Relaxed structures from a DFT study of MoH(CO)2 adsorbed on Mo(110)

They can include metastable forms and reference structures, such as a clean host or a free molecule. Learned potentials proposed many of the starting structures, and made any amorphous part.

A slab (C2HMo65O2), relaxed in rev-vdW-DF2 with the first 32 atoms held:
70
Lattice="10.9074 0 0 -3.6358 10.2836 0 0 0 22.5" pbc="T T F"
Mo 0 0 6
Mo 2.727 0 6
Mo 5.454 0 6
Mo 8.181 0 6
Mo -0.909 2.571 6
Mo 1.818 2.571 6
Mo 4.545 2.571 6
Mo 7.272 2.571 6
Mo -1.818 5.142 6
Mo 0.909 5.142 6
Mo 3.636 5.142 6
Mo 6.363 5.142 6
Mo -2.727 7.713 6
Mo 0 7.713 6
Mo 2.727 7.713 6
Mo 5.454 7.713 6
Mo 0.909 1.285 8.226
Mo 3.636 1.285 8.226
Mo 6.363 1.285 8.226
Mo 9.089 1.285 8.226
Mo 0 3.856 8.226
Mo 2.727 3.856 8.226
Mo 5.454 3.856 8.226
Mo 8.181 3.856 8.226
Mo -0.909 6.427 8.226
Mo 1.818 6.427 8.226
Mo 4.545 6.427 8.226
Mo 7.272 6.427 8.226
Mo -1.818 8.998 8.226
Mo 0.909 8.998 8.226
Mo 3.636 8.998 8.226
Mo 6.363 8.998 8.226
Mo 8.217 0.025 10.426
Mo 9.986 2.55 10.442
Mo 0.896 5.119 10.441
Mo 9.08 5.116 10.444
Mo 2.754 7.753 10.428
Mo 5.475 0.025 10.455
Mo 1.805 2.577 10.491
Mo 4.519 2.588 10.471
Mo 7.257 2.582 10.474
Mo 3.635 5.14 10.465
Mo 6.352 5.145 10.465
Mo -2.722 7.704 10.473
Mo 0.004 7.705 10.481
Mo 5.459 7.721 10.464
Mo -3.616 10.269 10.468
Mo -0.904 10.279 10.473
Mo 0.925 1.214 12.597
Mo 3.59 1.297 12.634
Mo 6.339 1.291 12.572
Mo 9.085 1.261 12.576
Mo 8.199 3.837 12.587
Mo -0.053 3.88 12.648
Mo 5.372 3.878 12.621
Mo 1.925 6.449 12.558
Mo 4.579 6.392 12.635
Mo 7.252 6.413 12.597
Mo 6.358 8.972 12.61
Mo 0.877 9.055 12.648
Mo 2.716 3.813 12.744
Mo -0.959 6.391 12.679
Mo -1.838 8.978 12.714
Mo 3.612 8.981 12.662
C 0.671 5.547 14.044
H -1.451 7.516 14.229
C 2.423 8.186 14.163
O 1.067 4.308 14.416
Mo 0.44 7.471 14.664
O 2.234 8.006 15.447

A slab (C2HMo65O2), relaxed in rev-vdW-DF2 with the first 32 atoms held:
70
Lattice="10.9074 0 0 -3.6358 10.2836 0 0 0 22.5" pbc="T T F"
Mo 0 0 6
Mo 2.727 0 6
Mo 5.454 0 6
Mo 8.181 0 6
Mo -0.909 2.571 6
Mo 1.818 2.571 6
Mo 4.545 2.571 6
Mo 7.272 2.571 6
Mo -1.818 5.142 6
Mo 0.909 5.142 6
Mo 3.636 5.142 6
Mo 6.363 5.142 6
Mo -2.727 7.713 6
Mo 0 7.713 6
Mo 2.727 7.713 6
Mo 5.454 7.713 6
Mo 0.909 1.285 8.226
Mo 3.636 1.285 8.226
Mo 6.363 1.285 8.226
Mo 9.089 1.285 8.226
Mo 0 3.856 8.226
Mo 2.727 3.856 8.226
Mo 5.454 3.856 8.226
Mo 8.181 3.856 8.226
Mo -0.909 6.427 8.226
Mo 1.818 6.427 8.226
Mo 4.545 6.427 8.226
Mo 7.272 6.427 8.226
Mo -1.818 8.998 8.226
Mo 0.909 8.998 8.226
Mo 3.636 8.998 8.226
Mo 6.363 8.998 8.226
Mo 4.528 2.556 10.45
Mo 7.271 2.586 10.448
Mo -1.809 5.181 10.443
Mo 2.735 7.673 10.442
Mo 1.816 10.235 10.447
Mo 2.715 0 10.465
Mo 10.894 0.003 10.469
Mo -0.907 2.584 10.454
Mo 1.815 2.57 10.456
Mo 0.916 5.139 10.469
Mo 3.639 5.144 10.464
Mo 6.375 5.157 10.466
Mo -2.724 7.737 10.453
Mo -0.003 7.711 10.477
Mo 5.456 7.702 10.513
Mo 4.537 10.276 10.464
Mo 0.919 1.282 12.618
Mo 3.611 1.282 12.6
Mo 6.311 1.318 12.609
Mo 5.369 3.827 12.603
Mo 0.029 3.855 12.596
Mo 2.715 3.855 12.62
Mo -0.935 6.44 12.583
Mo 1.883 6.44 12.596
Mo -1.858 8.992 12.606
Mo 0.919 9.016 12.578
Mo 6.393 9.031 12.631
Mo 9.133 1.294 12.661
Mo 8.223 3.883 12.657
Mo 7.289 6.378 12.699
Mo 4.529 6.478 12.699
Mo 3.665 9.066 12.742
H 9.086 2.871 14.06
C 7.673 0.175 14.18
C 6.638 4.527 14.244
O 6.196 5.759 14.458
Mo 7.186 2.603 14.576
O 7.721 0.732 15.343

A slab (C2HMo65O2), relaxed in rev-vdW-DF2 with the first 32 atoms held:
70
Lattice="10.9074 0 0 -3.6358 10.2836 0 0 0 22.5" pbc="T T F"
Mo 0 0 6
Mo 2.727 0 6
Mo 5.454 0 6
Mo 8.181 0 6
Mo -0.909 2.571 6
Mo 1.818 2.571 6
Mo 4.545 2.571 6
Mo 7.272 2.571 6
Mo -1.818 5.142 6
Mo 0.909 5.142 6
Mo 3.636 5.142 6
Mo 6.363 5.142 6
Mo -2.727 7.713 6
Mo 0 7.713 6
Mo 2.727 7.713 6
Mo 5.454 7.713 6
Mo 0.909 1.285 8.226
Mo 3.636 1.285 8.226
Mo 6.363 1.285 8.226
Mo 9.089 1.285 8.226
Mo 0 3.856 8.226
Mo 2.727 3.856 8.226
Mo 5.454 3.856 8.226
Mo 8.181 3.856 8.226
Mo -0.909 6.427 8.226
Mo 1.818 6.427 8.226
Mo 4.545 6.427 8.226
Mo 7.272 6.427 8.226
Mo -1.818 8.998 8.226
Mo 0.909 8.998 8.226
Mo 3.636 8.998 8.226
Mo 6.363 8.998 8.226
Mo 2.729 0.021 10.438
Mo 9.98 2.549 10.441
Mo 7.255 2.551 10.447
Mo 0.914 5.149 10.448
Mo 2.758 7.74 10.418
Mo 0.017 7.751 10.443
Mo 5.453 0.012 10.472
Mo 1.808 2.578 10.471
Mo 4.529 2.581 10.485
Mo 3.63 5.15 10.472
Mo 6.352 5.123 10.466
Mo 9.071 5.126 10.474
Mo -2.715 7.705 10.483
Mo 5.464 7.703 10.473
Mo -3.614 10.265 10.483
Mo 4.553 10.278 10.456
Mo 0.919 1.277 12.607
Mo 3.596 1.305 12.598
Mo 6.386 1.295 12.581
Mo 9.084 1.293 12.606
Mo 0.001 3.775 12.633
Mo 5.425 3.866 12.601
Mo -0.835 6.429 12.611
Mo 4.536 6.414 12.623
Mo 0.883 9.007 12.567
Mo 3.623 8.968 12.592
Mo 6.287 9.034 12.612
Mo 2.705 3.846 12.678
Mo 8.218 3.857 12.692
Mo 1.81 6.408 12.666
Mo 7.194 6.461 12.707
Mo -1.827 8.952 12.768
C 0.731 5.317 14.087
H 7.494 4.861 14.153
C -2.312 7.231 14.177
Mo -1.57 5.337 14.61
O -2.157 8.395 14.76
O 0.325 5.159 15.331

A slab (C2HMo65O2), relaxed in rev-vdW-DF2 with the first 32 atoms held:
70
Lattice="10.9074 0 0 -3.6358 10.2836 0 0 0 22.5" pbc="T T F"
Mo 0 0 6
Mo 2.727 0 6
Mo 5.454 0 6
Mo 8.181 0 6
Mo -0.909 2.571 6
Mo 1.818 2.571 6
Mo 4.545 2.571 6
Mo 7.272 2.571 6
Mo -1.818 5.142 6
Mo 0.909 5.142 6
Mo 3.636 5.142 6
Mo 6.363 5.142 6
Mo -2.727 7.713 6
Mo 0 7.713 6
Mo 2.727 7.713 6
Mo 5.454 7.713 6
Mo 0.909 1.285 8.226
Mo 3.636 1.285 8.226
Mo 6.363 1.285 8.226
Mo 9.089 1.285 8.226
Mo 0 3.856 8.226
Mo 2.727 3.856 8.226
Mo 5.454 3.856 8.226
Mo 8.181 3.856 8.226
Mo -0.909 6.427 8.226
Mo 1.818 6.427 8.226
Mo 4.545 6.427 8.226
Mo 7.272 6.427 8.226
Mo -1.818 8.998 8.226
Mo 0.909 8.998 8.226
Mo 3.636 8.998 8.226
Mo 6.363 8.998 8.226
Mo 4.535 2.545 10.444
Mo 7.258 2.549 10.441
Mo -1.791 5.182 10.429
Mo 0.037 7.738 10.427
Mo 1.806 10.263 10.442
Mo 2.712 0.011 10.474
Mo 8.167 0.006 10.491
Mo 10.882 0.017 10.471
Mo 1.807 2.574 10.465
Mo 9.998 2.569 10.465
Mo 3.641 5.133 10.473
Mo 6.367 5.135 10.481
Mo 0.913 5.151 10.464
Mo -2.706 7.738 10.455
Mo 2.746 7.698 10.469
Mo 5.458 7.708 10.473
Mo 0.826 1.307 12.621
Mo 3.654 1.266 12.587
Mo 6.31 1.31 12.648
Mo 0.034 3.821 12.635
Mo 2.706 3.842 12.597
Mo 8.287 3.879 12.559
Mo 1.812 6.401 12.61
Mo 7.239 6.485 12.649
Mo 3.652 8.927 12.597
Mo -1.842 9.004 12.572
Mo 0.904 8.974 12.577
Mo 6.316 9.011 12.634
Mo 9.079 1.242 12.744
Mo 5.403 3.82 12.68
Mo -0.933 6.41 12.662
Mo 4.524 6.407 12.714
C 7.034 2.976 14.044
H 4.911 4.946 14.227
C 8.784 5.617 14.164
O 7.43 1.736 14.417
Mo 6.802 4.899 14.663
O 8.594 5.437 15.449
